Relaxed point defects in MgZn4Te5 (P3m1)

Each is one defect in a periodic cell, named by the atoms that it adds and removes. Nearby atoms may have rearranged, and its site needn't be the most stable one. Unless it was free, the lattice is the bulk crystal's, which may come from another functional.

One interstitial Cu atom (CuMg8Te40Zn32), relaxed in r2SCAN+rVV10 with the lattice free:
81
Lattice="8.6903 0.0071 0.0033 4.339 -7.5296 0.0033 -0.0134 0.0077 -35.8516" pbc="T T T"
Te 8.663 -7.514 -33.072
Te 13.009 -7.512 -33.07
Te 6.494 -3.749 -33.073
Te 10.839 -3.746 -33.071
Zn 4.322 -5.008 -32.204
Zn 8.666 -5.005 -32.201
Zn 2.152 -1.242 -32.204
Zn 6.496 -1.239 -32.202
Te 4.324 -5.009 -29.564
Te 8.668 -5.006 -29.56
Te 2.154 -1.243 -29.563
Te 6.497 -1.239 -29.561
Mg 8.663 -7.514 -28.491
Mg 13.008 -7.511 -28.496
Mg 6.494 -3.749 -28.499
Mg 10.841 -3.747 -28.501
Te 8.658 -7.512 -25.691
Te 13.006 -7.509 -25.698
Te 6.491 -3.748 -25.701
Te 10.84 -3.747 -25.703
Zn 4.32 -5.007 -24.832
Zn 8.666 -4.996 -24.833
Zn 2.145 -1.247 -24.836
Zn 6.496 -1.239 -24.833
Te 4.322 -5.008 -22.18
Te 8.668 -4.976 -22.18
Te 2.128 -1.258 -22.183
Te 6.493 -1.237 -22.179
Zn 8.634 -7.498 -21.428
Zn 12.999 -7.505 -21.311
Zn 2.161 -3.761 -21.291
Zn 6.484 -3.745 -21.315
Te 6.515 -3.766 -18.668
Te 0.004 0.001 -18.671
Te 4.414 -0.037 -18.727
Te 2.185 -3.774 -18.641
Zn 4.37 -5.036 -17.775
Zn 8.688 -4.997 -17.828
Zn 2.157 -1.265 -17.831
Zn 6.567 -1.28 -17.779
Cu 7.662 -6.936 -16.454
Te 4.398 -5.052 -15.141
Te 8.691 -4.931 -15.121
Te 2.101 -1.3 -15.124
Te 6.493 -1.237 -15.133
Zn 8.673 -7.52 -14.225
Zn 2.261 -3.818 -14.231
Zn 6.498 -3.724 -14.232
Zn 8.649 0.003 -14.232
Te 8.662 -7.514 -11.613
Te 2.181 -3.772 -11.593
Te 6.505 -3.751 -11.602
Te 8.676 0.01 -11.602
Zn 4.346 -5.022 -10.714
Zn 8.681 -5.001 -10.74
Zn 2.157 -1.257 -10.743
Zn 6.501 -1.242 -10.737
Te 4.347 -5.022 -8.082
Te 8.686 -5.013 -8.101
Te 2.17 -1.255 -8.104
Te 6.51 -1.247 -8.099
Zn 8.677 -7.522 -7.224
Zn 2.169 -3.765 -7.229
Zn 6.517 -3.756 -7.222
Zn 8.687 0.002 -7.222
Te 8.678 -7.523 -4.586
Te 6.512 -3.757 -4.584
Te 10.856 -3.756 -4.586
Te 8.685 0.007 -4.584
Zn 4.338 -5.017 -3.724
Zn 8.684 -5.013 -3.72
Zn 2.168 -1.253 -3.723
Zn 6.511 -1.248 -3.72
Te 4.339 -5.018 -1.086
Te 8.685 -5.014 -1.083
Te 2.169 -1.254 -1.086
Te 6.514 -1.249 -1.084
Mg 8.679 -7.523 -0.011
Mg 13.025 -7.52 -0.01
Mg 6.51 -3.759 -0.014
Mg 10.857 -3.756 -0.011

One interstitial He atom (HeMg8Te40Zn32), relaxed in r2SCAN+rVV10 with the lattice free:
81
Lattice="4.3345 7.5075 0 4.3345 -7.5075 0 0 0 -35.8651" pbc="T T T"
Te 2.167 -3.754 -33.082
Te 0.007 0.004 -33.087
Te 4.328 0.004 -33.087
Te 2.167 3.746 -33.087
Zn 4.332 -5.003 -32.191
Zn 2.167 -1.254 -32.191
Zn 6.502 -1.251 -32.24
Zn 4.337 2.504 -32.191
Te 4.337 -5.007 -29.557
Te 6.502 -1.251 -29.605
Te 2.167 -1.248 -29.557
Te 4.332 2.501 -29.557
Mg 2.167 -3.754 -28.488
Mg 6.502 -3.723 -28.488
Mg 4.361 -0.016 -28.488
Mg 8.642 -0.016 -28.488
He 2.167 1.251 -27.381
Te 2.167 -3.754 -25.694
Te 6.502 -3.725 -25.68
Te 4.359 -0.014 -25.68
Te 8.644 -0.014 -25.68
Zn 4.338 -5.007 -24.814
Zn 6.502 -1.251 -24.754
Zn 2.167 -1.247 -24.814
Zn 4.331 2.5 -24.814
Te 4.335 -5.006 -22.169
Te 2.167 -1.25 -22.169
Te 4.333 2.502 -22.169
Te 6.502 -1.251 -22.13
Zn 2.167 -3.754 -21.298
Zn 0.006 0.004 -21.286
Zn 4.328 0.004 -21.286
Zn 2.167 3.746 -21.286
Te 2.167 -3.754 -18.654
Te 0.002 0.001 -18.646
Te 4.332 0.001 -18.646
Te 2.167 3.751 -18.646
Zn 4.333 -5.004 -17.775
Zn 2.167 -1.253 -17.775
Zn 6.502 -1.251 -17.779
Zn 4.336 2.503 -17.775
Te 4.334 -5.005 -15.134
Te 2.167 -1.252 -15.134
Te 6.502 -1.251 -15.137
Te 4.335 2.503 -15.134
Zn 2.167 -3.754 -14.261
Zn 0 0 -14.264
Zn 4.335 0 -14.264
Zn 2.167 3.754 -14.264
Te 2.167 -3.754 -11.621
Te 0 0 -11.623
Te 4.335 0 -11.623
Te 2.167 3.754 -11.623
Zn 4.335 -5.005 -10.75
Zn 2.167 -1.251 -10.75
Zn 6.502 -1.251 -10.75
Zn 4.334 2.502 -10.75
Te 4.335 -5.005 -8.109
Te 2.167 -1.251 -8.109
Te 6.502 -1.251 -8.109
Te 4.334 2.502 -8.109
Zn 2.167 -3.754 -7.239
Zn 0 0 -7.236
Zn 4.335 0 -7.236
Zn 2.167 3.754 -7.236
Te 2.167 -3.754 -4.598
Te -0.001 0 -4.595
Te 4.335 0 -4.595
Te 2.167 3.754 -4.595
Zn 4.334 -5.005 -3.728
Zn 2.167 -1.252 -3.728
Zn 6.502 -1.251 -3.723
Zn 4.335 2.503 -3.728
Te 4.333 -5.004 -1.092
Te 2.167 -1.253 -1.092
Te 6.502 -1.251 -1.085
Te 4.336 2.504 -1.092
Mg 2.167 -3.754 -0.008
Mg 0.003 0.002 -0.014
Mg 4.331 0.002 -0.014
Mg 2.167 3.75 -0.014

One interstitial H atom (HMg8Te40Zn32, net moment 1 μB), relaxed in r2SCAN+rVV10 with the lattice free:
81
Lattice="4.3274 7.4951 0.0001 4.331 -7.4973 -0.0101 0.0434 -0.0248 -35.9232" pbc="T T T"
Mg 4.393 -0.04 -35.915
Te 6.526 3.725 -33.17
Te 4.406 -0.048 -33.119
Te 2.238 3.739 -33.14
Te 4.37 7.432 -33.14
Zn 4.392 -5.036 -32.41
Zn 2.228 -1.276 -32.253
Zn 4.381 2.453 -32.253
Zn 6.551 -1.286 -32.139
Te 4.235 -4.946 -29.758
Te 2.214 -1.258 -29.627
Te 4.358 2.455 -29.627
Te 6.618 -1.325 -29.514
Mg 4.404 -0.047 -28.535
Mg 0.126 0.091 -28.48
Mg 2.146 3.589 -28.48
Mg 6.444 3.772 -28.48
H 1.402 1.687 -28.046
Te 6.477 -3.725 -25.7
Te 4.306 0.01 -25.733
Te 8.626 -0.003 -25.7
Te 6.486 3.748 -25.704
Zn 4.335 -5.003 -24.819
Zn 2.147 -1.236 -24.828
Zn 6.458 -1.232 -24.812
Zn 4.305 2.503 -24.828
Te 4.316 -4.992 -22.18
Te 2.152 -1.244 -22.185
Te 6.477 -1.243 -22.176
Te 4.315 2.502 -22.185
Zn 6.483 -3.746 -21.314
Zn 4.313 0.006 -21.305
Zn 8.648 0.002 -21.314
Zn 6.478 3.753 -21.31
Te 6.486 -3.747 -18.672
Te 4.318 0.003 -18.664
Te 8.649 0 -18.672
Te 6.483 3.75 -18.668
Zn 4.321 -4.996 -17.798
Zn 2.155 -1.248 -17.79
Zn 6.485 -1.248 -17.797
Zn 4.32 2.501 -17.789
Te 4.323 -4.997 -15.155
Te 6.487 -1.249 -15.155
Te 2.158 -1.248 -15.148
Te 4.322 2.499 -15.148
Zn 6.489 -3.749 -14.282
Zn 4.324 0 -14.276
Zn 8.653 -0.001 -14.282
Zn 6.488 3.747 -14.277
Te 6.493 -3.751 -11.64
Te 4.327 -0.002 -11.634
Te 8.656 -0.003 -11.64
Te 6.491 3.745 -11.635
Zn 4.329 -5 -10.765
Zn 2.163 -1.252 -10.76
Zn 6.493 -1.253 -10.764
Zn 4.327 2.496 -10.76
Te 4.33 -5.001 -8.123
Te 2.165 -1.254 -8.118
Te 6.496 -1.254 -8.123
Te 4.33 2.496 -8.118
Zn 6.496 -3.754 -7.25
Zn 8.661 -0.005 -7.25
Zn 4.331 -0.005 -7.249
Zn 6.495 3.743 -7.241
Te 0.007 -0.004 -4.598
Te 4.335 -0.007 -4.609
Te 2.169 3.74 -4.598
Te 6.499 3.74 -4.598
Zn 4.338 -5.005 -3.728
Zn 2.173 -1.254 -3.731
Zn 6.5 -1.257 -3.745
Zn 4.334 2.489 -3.731
Te 4.343 -5.008 -1.089
Te 6.499 -1.256 -1.11
Te 2.18 -1.246 -1.094
Te 4.331 2.479 -1.094
Mg 2.167 -3.752 -0.038
Mg 2.18 3.749 -0.01
Mg 4.332 7.476 -0.01

One interstitial B atom (BMg8Te40Zn32, net moment 1 μB), relaxed in r2SCAN+rVV10 with the lattice free:
81
Lattice="4.3651 7.486 0.0569 4.3506 -7.4779 0.0197 -0.3149 -0.0873 -35.8669" pbc="T T T"
Mg 5.981 3.632 -35.78
Mg 3.76 -0.164 -35.693
Te 7.66 0.232 -33.36
Te 1.95 -3.649 -33.109
Te 1.859 3.506 -33.051
Zn 0.871 -1.358 -32.771
Te 3.979 -0.093 -32.787
Zn 4.214 2.552 -32.286
Zn 6.123 -1.514 -32.083
Zn 0.827 1.363 -31.792
B 2.146 -0.228 -31.494
Te 4.276 2.544 -29.586
Te 4.264 -5.029 -29.535
Te 6.599 -1.305 -29.499
Te 2.333 -1.109 -29.447
Mg 2.084 -3.731 -28.596
Mg 0.017 -0.006 -28.412
Mg 4.547 0.114 -28.38
Mg 2.076 3.665 -28.421
Te 2.143 -3.72 -25.76
Te -0.04 -0.014 -25.644
Te 4.347 0.019 -25.615
Te 2.144 3.734 -25.639
Zn 4.293 -4.971 -24.789
Zn 2.15 -1.247 -24.792
Zn 4.343 2.529 -24.756
Zn 6.493 -1.252 -24.715
Te 2.129 -1.234 -22.152
Te 4.286 -4.97 -22.145
Te 6.479 -1.235 -22.086
Te 4.31 2.519 -22.118
Zn 2.111 -3.732 -21.271
Zn -0.06 0.004 -21.297
Zn 4.294 0.013 -21.254
Zn 2.111 3.735 -21.263
Te -0.089 -0.015 -18.656
Te 2.085 -3.752 -18.635
Te 4.267 -0.009 -18.613
Te 2.091 3.724 -18.623
Zn 4.256 -4.996 -17.752
Zn 2.082 -1.252 -17.762
Zn 6.44 -1.251 -17.731
Zn 4.263 2.489 -17.732
Te 4.236 -4.988 -15.114
Te 2.06 -1.247 -15.123
Te 6.419 -1.245 -15.089
Te 4.243 2.495 -15.093
Zn 2.05 -3.751 -14.259
Zn 4.223 -7.491 -14.248
Zn 6.406 -3.748 -14.22
Zn 4.233 -0.01 -14.231
Te 6.38 -3.768 -11.58
Te 4.206 -0.03 -11.592
Te 8.562 -0.022 -11.552
Te 6.392 3.717 -11.562
Zn 4.195 -5.011 -10.723
Zn 2.017 -1.27 -10.741
Zn 6.378 -1.268 -10.703
Zn 4.205 2.471 -10.722
Te 4.174 -5.004 -8.082
Te 1.992 -1.263 -8.101
Te 6.357 -1.264 -8.064
Te 4.188 2.476 -8.085
Zn 6.357 -3.77 -7.204
Zn 4.167 -0.026 -7.221
Zn 8.521 -0.024 -7.153
Zn 6.348 3.721 -7.176
Te 6.351 -3.797 -4.567
Te 4.14 -0.043 -4.583
Te 8.484 -0.041 -4.51
Te 6.32 3.71 -4.537
Zn 4.144 -5.002 -3.743
Zn 1.962 -1.273 -3.719
Zn 6.283 -1.305 -3.688
Zn 4.161 2.436 -3.661
Te 4.126 -4.943 -1.127
Te 1.943 -1.264 -1.078
Te 6.194 -1.332 -1.051
Te 4.17 2.397 -1.013
Mg 8.39 -0.013 -0.194
Mg 6.337 -3.832 0.046

One interstitial Li atom (LiMg8Te40Zn32), relaxed in r2SCAN+rVV10 with the lattice free:
81
Lattice="4.3455 7.5265 0 4.3454 -7.5265 0 0 0 -35.8386" pbc="T T T"
Mg 2.174 -3.764 -35.831
Mg 6.519 -3.739 -35.807
Mg 4.368 -0.013 -35.807
Mg 8.67 -0.013 -35.807
Te 2.174 -3.764 -33.072
Te 0.001 -0.001 -33.049
Te 4.346 -0.001 -33.049
Te 2.174 3.762 -33.049
Zn 4.346 -5.019 -32.165
Zn 2.174 -1.255 -32.165
Zn 6.519 -1.255 -32.157
Zn 4.346 2.508 -32.165
Te 4.344 -5.017 -29.537
Te 2.174 -1.258 -29.537
Te 6.519 -1.255 -29.53
Te 4.348 2.509 -29.537
Mg 2.174 -3.764 -28.45
Mg 0.002 0 -28.454
Mg 4.345 0 -28.454
Mg 2.174 3.761 -28.454
Te 2.174 -3.764 -25.669
Te 0.001 -0.001 -25.671
Te 4.346 -0.001 -25.671
Te 2.174 3.762 -25.671
Zn 4.347 -5.019 -24.788
Zn 2.174 -1.255 -24.788
Zn 6.519 -1.255 -24.789
Zn 4.346 2.508 -24.788
Te 4.346 -5.019 -22.151
Te 2.174 -1.255 -22.151
Te 6.519 -1.255 -22.151
Te 4.346 2.508 -22.151
Zn 2.174 -3.764 -21.287
Zn 0.001 -0.001 -21.288
Zn 4.346 -0.001 -21.288
Zn 2.174 3.762 -21.288
Te 2.174 -3.764 -18.645
Te 0.001 -0.001 -18.646
Te 4.346 -0.001 -18.646
Te 2.174 3.762 -18.646
Zn 4.346 -5.019 -17.788
Zn 2.174 -1.255 -17.788
Zn 6.519 -1.255 -17.792
Zn 4.346 2.508 -17.788
Te 4.346 -5.019 -15.14
Te 2.174 -1.255 -15.14
Te 6.519 -1.255 -15.145
Te 4.346 2.508 -15.14
Zn 2.174 -3.764 -14.29
Zn 4.348 -0.002 -14.293
Zn 2.174 3.764 -14.293
Zn 4.345 7.525 -14.293
Te 2.174 -3.764 -11.636
Te 6.519 -3.759 -11.639
Te 4.35 -0.003 -11.639
Te 8.688 -0.003 -11.639
Zn 4.35 -5.021 -10.801
Zn 2.174 -1.251 -10.801
Zn 6.519 -1.255 -10.775
Zn 4.342 2.506 -10.801
Te 4.354 -5.023 -8.143
Te 6.519 -1.255 -8.11
Te 2.174 -1.246 -8.143
Te 4.339 2.503 -8.143
Zn 2.174 -3.764 -7.373
Zn 0.006 0.002 -7.296
Zn 4.341 0.002 -7.296
Zn 2.174 3.756 -7.296
Te 2.174 -3.764 -4.697
Te 0.002 0 -4.616
Te 4.345 0 -4.616
Te 2.174 3.761 -4.616
Zn 4.292 -4.987 -3.832
Zn 2.174 -1.318 -3.832
Zn 4.401 2.539 -3.832
Zn 6.519 -1.255 -3.74
Li 2.174 1.253 -2.564
Te 4.353 -5.022 -1.127
Te 6.519 -1.255 -1.096
Te 2.174 -1.248 -1.127
Te 4.34 2.504 -1.127

One interstitial Be atom (BeMg8Te40Zn32), relaxed in r2SCAN+rVV10 with the lattice free:
81
Lattice="-4.327 -7.528 -0.006 -8.6541 0 0 0 -0.0286 -35.8774" pbc="T T T"
Mg -4.326 -7.542 -35.815
Te -10.817 -3.818 -33.113
Te -6.489 -3.818 -33.113
Te -4.326 -0.057 -33.097
Te -8.653 -0.05 -33.05
Zn -8.653 -5.074 -32.224
Zn -4.326 -5.058 -32.205
Zn -6.481 -1.324 -32.205
Zn -2.171 -1.324 -32.205
Te -8.653 -5.085 -29.59
Te -4.326 -5.079 -29.575
Te -6.487 -1.323 -29.574
Te -2.165 -1.323 -29.574
Mg -10.812 -3.827 -28.498
Mg -6.494 -3.827 -28.498
Mg -8.653 -0.061 -28.502
Mg -4.326 -0.058 -28.496
Te -10.816 -3.821 -25.711
Te -6.491 -3.821 -25.711
Te -8.653 -0.056 -25.713
Te -4.326 -0.056 -25.709
Zn -8.653 -5.08 -24.823
Zn -4.326 -5.08 -24.826
Zn -6.49 -1.315 -24.823
Zn -2.162 -1.315 -24.823
Te -8.653 -5.088 -22.188
Te -4.326 -5.088 -22.19
Te -6.49 -1.324 -22.187
Te -2.162 -1.324 -22.187
Zn -10.817 -3.83 -21.316
Zn -6.489 -3.83 -21.316
Zn -8.653 -0.066 -21.313
Zn -4.326 -0.066 -21.314
Te -10.817 -3.826 -18.677
Te -6.489 -3.826 -18.677
Te -8.653 -0.062 -18.674
Te -4.326 -0.063 -18.676
Zn -8.653 -5.086 -17.806
Zn -4.326 -5.086 -17.803
Zn -6.489 -1.321 -17.802
Zn -2.163 -1.321 -17.802
Te -8.653 -5.096 -15.167
Te -4.326 -5.095 -15.165
Te -6.489 -1.329 -15.163
Te -2.163 -1.329 -15.163
Zn -10.815 -3.836 -14.294
Zn -6.491 -3.836 -14.294
Zn -8.653 -0.074 -14.287
Zn -4.326 -0.073 -14.284
Te -10.813 -3.83 -11.657
Te -6.493 -3.83 -11.657
Te -8.653 -0.066 -11.65
Te -4.326 -0.07 -11.644
Zn -8.653 -5.092 -10.778
Zn -4.326 -5.083 -10.792
Zn -6.493 -1.328 -10.772
Zn -2.16 -1.328 -10.772
Te -4.326 -5.123 -8.162
Te -8.653 -5.099 -8.136
Te -6.497 -1.35 -8.132
Te -2.155 -1.35 -8.132
Zn -10.838 -3.863 -7.271
Zn -6.468 -3.863 -7.271
Zn -4.326 -0.088 -7.303
Zn -8.653 -0.098 -7.213
Te -4.326 -7.291 -4.635
Te -10.832 -3.827 -4.616
Te -6.475 -3.827 -4.616
Te -4.326 -0.046 -4.634
Zn -6.691 -1.276 -3.958
Zn -1.961 -1.276 -3.958
Zn -8.653 -5.078 -3.752
Be -4.326 -4.152 -3.437
Zn -4.326 -2.141 -2.582
Te -4.326 -5.092 -1.159
Te -8.653 -5.041 -1.1
Te -6.541 -1.26 -1.13
Te -2.111 -1.26 -1.13
Mg -6.462 -3.792 -0.035
Mg -2.19 -3.792 -0.035
Mg -4.326 -0.012 -0.006

One interstitial O atom (Mg8OTe40Zn32), relaxed in r2SCAN+rVV10 with the lattice free:
81
Lattice="4.3591 7.4961 0.0121 4.3123 -7.4691 0 -0.0497 -0.0287 -35.9443" pbc="T T T"
Te 6.346 3.797 -33.252
Te 4.288 7.36 -33.252
Te 6.389 -3.761 -33.145
Te 4.229 -0.029 -33.149
Zn 4.076 -5.096 -32.62
Zn 6.411 -1.24 -32.27
Zn 4.271 2.467 -32.27
Zn 2.097 -1.26 -32.132
Te 4.833 -4.659 -30.167
Te 6.595 -1.041 -29.661
Te 4.535 2.526 -29.661
Te 2.073 -1.274 -29.509
O 3.729 -5.297 -28.576
Mg 4.302 0.013 -28.591
Mg 2.508 3.957 -28.552
Mg 4.275 -7.139 -28.476
Mg 2.407 -3.903 -28.476
Te 6.424 -3.741 -25.8
Te 4.304 0.015 -25.778
Te 2.099 -3.719 -25.711
Te -0.031 -0.029 -25.711
Zn 4.244 -5 -24.869
Zn 6.456 -1.246 -24.869
Zn 4.289 2.509 -24.869
Zn 2.152 -1.228 -24.843
Te 4.3 -4.967 -22.225
Te 2.144 -1.233 -22.208
Te 6.469 -1.228 -22.225
Te 4.311 2.511 -22.225
Zn 4.276 -7.467 -21.362
Zn 2.124 -3.738 -21.362
Zn 6.46 -3.72 -21.34
Zn 4.308 0.017 -21.343
Te 6.446 -3.729 -18.7
Te 4.293 0.008 -18.701
Te 8.623 0.019 -18.703
Te 6.468 3.753 -18.703
Zn 4.276 -4.981 -17.838
Zn 2.121 -1.246 -17.842
Zn 6.459 -1.231 -17.827
Zn 4.303 2.504 -17.827
Te 4.282 -4.978 -15.194
Te 2.127 -1.243 -15.196
Te 6.463 -1.229 -15.184
Te 4.307 2.505 -15.184
Zn 6.447 -3.728 -14.317
Zn 4.291 0.007 -14.315
Zn 8.629 0.021 -14.31
Zn 6.472 3.757 -14.31
Te 6.435 -3.735 -11.674
Te 4.279 0 -11.671
Te 8.617 0.014 -11.667
Te 6.46 3.749 -11.667
Zn 4.268 -4.986 -10.804
Zn 2.112 -1.251 -10.8
Zn 6.449 -1.238 -10.8
Zn 4.292 2.498 -10.8
Te 4.272 -4.983 -8.161
Te 2.116 -1.249 -8.156
Te 6.455 -1.237 -8.157
Te 4.296 2.502 -8.157
Zn 6.437 -3.734 -7.283
Zn 4.286 0.004 -7.293
Zn 8.616 0.017 -7.274
Zn 6.462 3.747 -7.274
Te 4.278 -0.001 -4.652
Te 6.423 -3.742 -4.638
Te 8.601 0.01 -4.629
Te 6.449 3.738 -4.629
Zn 4.26 -4.99 -3.756
Zn 2.111 -1.252 -3.802
Zn 6.434 -1.248 -3.765
Zn 4.276 2.49 -3.765
Te 2.142 -1.234 -1.171
Te 4.264 -4.988 -1.113
Te 6.428 -1.249 -1.123
Te 4.272 2.485 -1.123
Mg 8.621 -0.022 -0.09
Mg 6.431 3.771 -0.09
Mg 6.429 -3.738 -0.019
Mg 4.277 -0.001 -0.003

One interstitial C atom (CMg8Te40Zn32), relaxed in r2SCAN+rVV10 with the lattice free:
81
Lattice="8.6793 0.0169 0.0748 4.3249 -7.5016 -0.0047 -0.3074 -0.1996 -35.8172" pbc="T T T"
Mg 5.911 -4.159 -35.611
Te 8.211 -0.752 -33.213
Te 1.975 -3.744 -33.129
Te 8.275 -7.595 -33.004
Zn 3.424 -5.76 -32.669
Te 6.19 -4.038 -32.684
Zn 8.622 -5.07 -32.266
Zn 5.983 -1.444 -31.995
Zn 5.962 -7.361 -31.723
C 5.065 -5.563 -31.57
Te 8.686 -5.097 -29.566
Te 4.571 -4.984 -29.516
Te 2.062 -1.273 -29.529
Te 6.428 -1.186 -29.416
Mg 2.177 -3.837 -28.669
Mg 4.288 -7.507 -28.392
Mg 8.512 -7.539 -28.359
Mg 6.705 -3.684 -28.359
Te 2.176 -3.797 -25.801
Te 4.294 -7.534 -25.629
Te 8.637 -7.525 -25.593
Te 6.509 -3.774 -25.599
Zn 4.302 -5.022 -24.777
Zn 2.143 -1.322 -24.792
Zn 8.698 -5.012 -24.744
Zn 6.474 -1.278 -24.707
Te 4.298 -5.043 -22.141
Te 8.652 -5.037 -22.105
Te 2.128 -1.314 -22.149
Te 6.469 -1.29 -22.078
Zn 4.285 -7.557 -21.288
Zn 8.609 -7.55 -21.251
Zn 2.124 -3.809 -21.261
Zn 6.467 -3.804 -21.243
Te 4.256 -7.574 -18.647
Te 8.59 -7.566 -18.61
Te 2.094 -3.825 -18.628
Te 6.434 -3.819 -18.603
Zn 4.259 -5.078 -17.752
Zn 2.092 -1.323 -17.751
Zn 8.594 -5.07 -17.714
Zn 6.431 -1.316 -17.723
Te 4.239 -5.091 -15.115
Te 8.578 -5.082 -15.076
Te 2.075 -1.338 -15.114
Te 6.415 -1.33 -15.082
Zn 2.061 -3.847 -14.255
Zn -0.103 -0.099 -14.252
Zn 6.399 -3.838 -14.219
Zn 4.237 -0.09 -14.215
Te 6.37 -3.855 -11.581
Te 4.208 -0.105 -11.577
Te 10.713 -3.844 -11.542
Te 8.549 -0.098 -11.539
Zn 4.194 -5.118 -10.732
Zn 8.536 -5.105 -10.703
Zn 2.032 -1.364 -10.72
Zn 6.372 -1.356 -10.694
Te 4.175 -5.136 -8.094
Te 8.52 -5.116 -8.066
Te 2.016 -1.377 -8.08
Te 6.353 -1.371 -8.057
Zn 6.338 -3.882 -7.209
Zn 10.679 -3.875 -7.152
Zn 4.182 -0.117 -7.196
Zn 8.51 -0.124 -7.144
Te 6.311 -3.902 -4.572
Te 4.161 -0.115 -4.559
Te 10.656 -3.892 -4.514
Te 8.474 -0.148 -4.503
Zn 4.148 -5.158 -3.712
Zn 1.995 -1.395 -3.749
Zn 6.286 -1.42 -3.666
Zn 8.467 -5.122 -3.643
Te 4.127 -5.185 -1.074
Te 2.018 -1.42 -1.137
Te 8.418 -5.093 -0.997
Te 6.219 -1.496 -1.025
Mg 8.439 -0.238 -0.125
Mg 4.118 -0.112 0.029
Mg 10.633 -3.898 0.066

One interstitial Fe atom (FeMg8Te40Zn32, net moment 2 μB), relaxed in r2SCAN+rVV10 with the lattice free:
81
Lattice="8.6574 0.009 -0.0155 4.3209 -7.502 -0.0155 0.064 -0.0369 -35.9032" pbc="T T T"
Te 2.51 -3.961 -33.154
Te 6.58 -3.765 -33.178
Te 8.712 -0.073 -33.178
Te 8.664 -7.514 -33.141
Zn 8.848 -4.889 -32.469
Zn 2.162 -1.484 -32.453
Zn 6.547 -1.284 -32.302
Fe 4.619 -5.179 -32.179
Zn 6.48 -6.253 -31.189
Te 8.597 -5.006 -29.706
Te 2.138 -1.208 -29.69
Te 4.231 -4.955 -29.568
Te 6.507 -1.261 -29.639
Mg 8.676 -7.521 -28.551
Mg 12.94 -7.454 -28.529
Mg 6.429 -3.746 -28.514
Mg 10.733 -3.701 -28.52
Te 8.62 -7.489 -25.759
Te 12.947 -7.49 -25.743
Te 6.464 -3.734 -25.728
Te 10.775 -3.725 -25.742
Zn 4.298 -4.993 -24.858
Zn 8.619 -4.993 -24.845
Zn 2.137 -1.234 -24.829
Zn 6.462 -1.236 -24.837
Te 4.299 -4.994 -22.216
Te 8.63 -4.994 -22.212
Te 2.144 -1.243 -22.196
Te 6.469 -1.239 -22.203
Zn 12.956 -7.485 -21.353
Zn 8.629 -7.494 -21.335
Zn 6.464 -3.744 -21.337
Zn 10.796 -3.738 -21.342
Te 8.629 -7.494 -18.699
Te 12.958 -7.489 -18.714
Te 6.468 -3.744 -18.699
Te 10.797 -3.739 -18.704
Zn 4.307 -4.998 -17.817
Zn 8.635 -4.993 -17.824
Zn 2.145 -1.248 -17.809
Zn 6.476 -1.244 -17.818
Te 4.314 -5.003 -15.18
Te 8.643 -4.998 -15.187
Te 2.153 -1.252 -15.171
Te 6.483 -1.248 -15.18
Zn 8.64 -7.5 -14.315
Zn 12.968 -7.496 -14.32
Zn 6.479 -3.749 -14.305
Zn 10.809 -3.745 -14.313
Te 8.641 -7.501 -11.677
Te 12.97 -7.497 -11.683
Te 6.481 -3.75 -11.667
Te 10.811 -3.746 -11.676
Zn 4.32 -5.006 -10.787
Zn 8.648 -5.001 -10.798
Zn 2.158 -1.255 -10.782
Zn 6.486 -1.249 -10.788
Te 8.656 -5.004 -8.161
Te 6.492 -1.253 -8.151
Te 4.329 -5.011 -8.149
Te 2.166 -1.26 -8.145
Zn 6.495 -3.755 -7.277
Zn 10.822 -3.753 -7.284
Zn 4.327 -0.003 -7.269
Zn 8.66 -0.004 -7.277
Te 6.5 -3.753 -4.64
Te 10.827 -3.756 -4.647
Te 4.324 -0.001 -4.631
Te 8.662 -0.01 -4.64
Zn 4.34 -5.018 -3.776
Zn 8.665 -5.005 -3.763
Zn 6.489 -1.251 -3.767
Zn 2.17 -1.268 -3.748
Te 4.368 -5.034 -1.15
Te 8.679 -4.994 -1.126
Te 2.168 -1.285 -1.111
Te 6.471 -1.241 -1.135
Mg 6.506 -3.742 -0.058
Mg 8.654 -0.02 -0.058
Mg 8.63 -7.494 -0.047
Mg 2.219 -3.793 -0.035
